Relaxed structures: R-3m RbHoS2(11-20) on Fd-3m Si(111)

2 cells of RbHoS2(11-20) on 8 of Si(111), with [1-10-1] along [10-1]; the film is strained by −0.1% and −3.4% in the plane and +0.5% along its normal. The learned potential PET-MAD placed the film on the substrate, for up to three pairs of terminations. DFT then relaxed up to 6 Å on each side of the interface, with the rest of the substrate held and the rest of the film rigid, and the same atoms of each slab alone.

The interface (8 H, 18 Ho, 18 Rb, 36 S and 128 Si atoms), relaxed in r2SCAN+rVV10:
208
Lattice="-7.6806 0 0 3.8403 -13.3032 0 0 0 57.6" pbc="T T F"
H -3.829 -13.297 7.243
H 0.012 -13.297 7.243
H -1.909 -9.972 7.243
H 1.932 -9.972 7.243
H -3.829 -6.646 7.243
H 0.012 -6.646 7.243
H -5.749 -3.32 7.243
H -1.909 -3.32 7.243
Si -3.832 -13.299 8.737
Si 0.009 -13.299 8.737
Si -1.912 -9.973 8.737
Si 1.929 -9.973 8.737
Si -3.832 -6.648 8.737
Si 0.009 -6.648 8.737
Si -5.752 -3.322 8.737
Si -1.912 -3.322 8.737
Si -1.913 -12.192 9.493
Si 1.928 -12.192 9.493
Si -3.833 -8.866 9.493
Si 0.008 -8.866 9.493
Si -5.753 -5.54 9.493
Si -1.913 -5.54 9.493
Si -3.833 -2.215 9.493
Si 0.008 -2.215 9.493
Si -1.911 -12.191 11.842
Si 1.929 -12.191 11.842
Si -3.831 -8.865 11.842
Si 0.009 -8.865 11.842
Si -5.751 -5.539 11.842
Si -1.911 -5.539 11.842
Si -3.831 -2.214 11.842
Si 0.009 -2.214 11.842
Si -3.831 -11.083 12.622
Si 0.01 -11.083 12.622
Si -1.911 -7.757 12.622
Si 1.93 -7.757 12.622
Si -3.831 -4.431 12.622
Si 0.01 -4.431 12.622
Si -5.751 -1.106 12.622
Si -1.911 -1.106 12.622
Si -3.84 -11.086 14.969
Si 0 -11.086 14.969
Si -1.92 -7.76 14.969
Si 1.92 -7.76 14.969
Si -3.84 -4.434 14.969
Si 0 -4.434 14.969
Si -5.76 -1.109 14.969
Si -1.92 -1.109 14.969
Si -1.92 -9.977 15.753
Si 1.92 -9.977 15.753
Si -3.84 -6.652 15.753
Si 0 -6.652 15.753
Si -5.76 -3.326 15.753
Si -1.92 -3.326 15.753
Si -3.84 0 15.753
Si 0 0 15.753
Si -1.92 -9.977 18.104
Si 1.92 -9.977 18.104
Si -3.84 -6.652 18.104
Si 0 -6.652 18.104
Si -5.76 -3.326 18.104
Si -1.92 -3.326 18.104
Si -3.84 0 18.104
Si 0 0 18.104
Si -1.92 -12.195 18.888
Si 1.92 -12.195 18.888
Si -3.84 -8.869 18.888
Si 0 -8.869 18.888
Si -5.76 -5.543 18.888
Si -1.92 -5.543 18.888
Si -3.84 -2.217 18.888
Si 0 -2.217 18.888
Si -1.92 -12.195 21.24
Si 1.92 -12.195 21.24
Si -3.84 -8.869 21.24
Si 0 -8.869 21.24
Si -5.76 -5.543 21.24
Si -1.92 -5.543 21.24
Si -3.84 -2.217 21.24
Si 0 -2.217 21.24
Si -3.84 -11.086 22.024
Si 0 -11.086 22.024
Si -1.92 -7.76 22.024
Si 1.92 -7.76 22.024
Si -3.84 -4.434 22.024
Si 0 -4.434 22.024
Si -5.76 -1.109 22.024
Si -1.92 -1.109 22.024
Si -3.84 -11.086 24.376
Si 0 -11.086 24.376
Si -1.92 -7.76 24.376
Si 1.92 -7.76 24.376
Si -3.84 -4.434 24.376
Si 0 -4.434 24.376
Si -5.76 -1.109 24.376
Si -1.92 -1.109 24.376
Si -1.92 -9.977 25.159
Si 1.92 -9.977 25.159
Si -3.84 -6.652 25.159
Si 0 -6.652 25.159
Si -5.76 -3.326 25.159
Si -1.92 -3.326 25.159
Si -3.84 0 25.159
Si 0 0 25.159
Si -0.038 -13.274 27.51
Si -1.906 -9.99 27.514
Si 1.973 -9.958 27.515
Si -3.785 -6.657 27.519
Si 0.051 -6.637 27.507
Si -5.796 -3.321 27.522
Si -1.963 -3.343 27.513
Si -0.013 -0.012 27.53
Si 0.028 -8.864 28.231
Si -3.878 -2.188 28.248
Si 1.906 -12.182 28.259
Si -1.864 -5.554 28.326
Si -5.692 -5.539 28.298
Si -0.075 -2.236 28.333
Si -1.963 -12.187 28.366
Si -3.776 -8.858 28.354
Si 0.114 -8.87 30.549
Si 1.811 -12.082 30.593
Si -5.508 -5.505 30.636
Si -3.994 -2.19 30.565
Si -1.97 -12.24 30.747
Si -3.786 -8.815 30.744
Si -1.88 -5.481 30.701
Si -0.06 -2.172 30.733
Si -2.144 -0.989 31.342
Si -1.737 -7.731 31.429
Si 0.176 -4.5 31.352
Si -3.943 -11.064 31.453
Si -0.068 -11.027 31.534
Si 1.968 -7.711 31.506
Si -3.687 -4.242 31.585
Si -5.849 -1.174 31.623
S 0.777 -4.676 33.517
S -2.649 -0.754 33.518
S -4.449 -10.95 33.644
S -1.229 -7.778 33.635
Ho 0.985 -9.353 33.688
Ho -0.855 -2.654 33.782
Rb -3.913 -6.25 33.905
Rb -1.763 -12.513 34.058
Rb -4.743 -2.737 34.988
Ho 2.086 -12.634 35.686
Ho -0.079 -6.056 35.683
S -2.006 -4.16 35.707
S 0.209 -1.211 35.738
S 0.083 -10.866 35.791
Rb -2.834 -9.346 35.803
S 1.941 -7.825 35.77
S 1.081 -4.523 37.62
S -2.9 -0.869 37.622
Rb -1.822 -12.712 37.739
S 3.079 -11.157 37.738
S -1.055 -7.539 37.742
Rb -3.826 -5.967 37.698
Ho -0.913 -2.7 37.73
Ho 1.018 -9.34 37.761
Ho 1.975 -12.673 39.734
S -0.061 -10.894 39.735
Rb -2.827 -9.344 39.734
S 2.089 -7.796 39.734
Ho 0.055 -6.022 39.734
S -1.981 -4.242 39.735
Rb -4.747 -2.692 39.734
S 0.169 -1.144 39.734
Rb -1.866 -12.67 41.755
S 3.049 -11.121 41.755
Ho 1.015 -9.348 41.755
S -1.021 -7.568 41.756
Rb -3.787 -6.018 41.755
S 1.129 -4.47 41.755
Ho -0.905 -2.696 41.755
S -2.941 -0.916 41.756
Ho 1.975 -12.673 43.776
S -0.061 -10.894 43.778
Rb -2.827 -9.344 43.777
S 2.089 -7.796 43.777
Ho 0.055 -6.022 43.776
S -1.981 -4.242 43.778
Rb -4.747 -2.692 43.777
S 0.169 -1.144 43.777
Rb -1.864 -12.671 45.798
S 3.023 -11.151 45.838
Ho 1.016 -9.346 45.754
S -0.993 -7.54 45.84
Rb -3.784 -6.02 45.798
S 1.103 -4.499 45.838
Ho -0.905 -2.695 45.754
S -2.913 -0.889 45.84
S -0.116 -10.936 47.817
S 2.148 -7.757 47.812
S -2.036 -4.284 47.817
S 0.228 -1.105 47.812
Ho 1.978 -12.672 48.004
Rb -2.824 -9.347 47.955
Ho 0.058 -6.021 48.004
Rb -4.744 -2.696 47.955
Ho 1.019 -9.348 49.527
Ho -0.901 -2.696 49.527
S 2.947 -11.021 49.967
S -0.909 -7.675 49.964
S 1.026 -4.369 49.967
S -2.829 -1.023 49.964
Rb -1.864 -12.674 50.302
Rb -3.785 -6.023 50.302

The strained slab of R-3m RbHoS2(11-20) alone (18 Ho, 18 Rb and 36 S atoms), relaxed in r2SCAN+rVV10:
72
Lattice="-7.6806 0 0 3.8403 -13.3032 0 0 0 30.24" pbc="T T F"
Rb -1.84 -12.638 6.603
Rb -3.765 -5.993 6.598
S 2.945 -10.998 6.956
S -0.872 -7.643 6.956
S 1.026 -4.346 6.958
S -2.795 -0.992 6.959
Ho 1.037 -9.319 7.407
Ho -0.883 -2.668 7.406
Ho 1.996 -12.646 8.892
Ho 0.076 -5.994 8.891
Rb -2.804 -9.321 8.95
Rb -4.725 -2.671 8.957
S -0.082 -10.9 9.092
S 2.155 -7.739 9.093
S -2.002 -4.249 9.092
S 0.234 -1.087 9.093
Rb -1.845 -12.644 11.086
S 3.032 -11.131 11.055
S -0.962 -7.508 11.053
Rb -3.764 -5.993 11.087
S 1.111 -4.48 11.055
S -2.882 -0.856 11.054
Ho 1.035 -9.32 11.151
Ho -0.885 -2.668 11.151
Ho 1.995 -12.647 13.096
S -0.041 -10.867 13.098
Rb -2.807 -9.317 13.097
S 2.109 -7.769 13.097
Ho 0.075 -5.995 13.096
S -1.961 -4.215 13.098
Rb -4.727 -2.666 13.097
S 0.189 -1.117 13.097
Rb -1.847 -12.643 15.118
S 3.069 -11.095 15.118
Ho 1.035 -9.321 15.118
S -1.001 -7.541 15.119
Rb -3.767 -5.992 15.118
S 1.148 -4.443 15.118
Ho -0.885 -2.67 15.118
S -2.921 -0.89 15.119
Ho 1.995 -12.647 17.139
S -0.041 -10.867 17.14
Rb -2.807 -9.317 17.139
S 2.109 -7.769 17.139
Ho 0.075 -5.995 17.139
S -1.961 -4.215 17.14
Rb -4.727 -2.666 17.139
S 0.189 -1.117 17.139
Ho 1.035 -9.32 19.117
Ho -0.885 -2.668 19.117
Rb -1.845 -12.645 19.161
S 3.043 -11.124 19.2
S -0.974 -7.514 19.203
Rb -3.765 -5.993 19.161
S 1.123 -4.473 19.2
S -2.894 -0.862 19.203
S -0.096 -10.909 21.18
S 2.168 -7.73 21.175
S -2.016 -4.258 21.18
S 0.248 -1.078 21.175
Rb -2.804 -9.321 21.318
Rb -4.724 -2.669 21.318
Ho 1.998 -12.646 21.366
Ho 0.078 -5.994 21.366
Ho 1.039 -9.321 22.89
Ho -0.881 -2.67 22.89
S 2.966 -10.994 23.329
S -0.889 -7.648 23.327
S 1.046 -4.343 23.329
S -2.809 -0.997 23.327
Rb -1.845 -12.648 23.664
Rb -3.765 -5.996 23.664
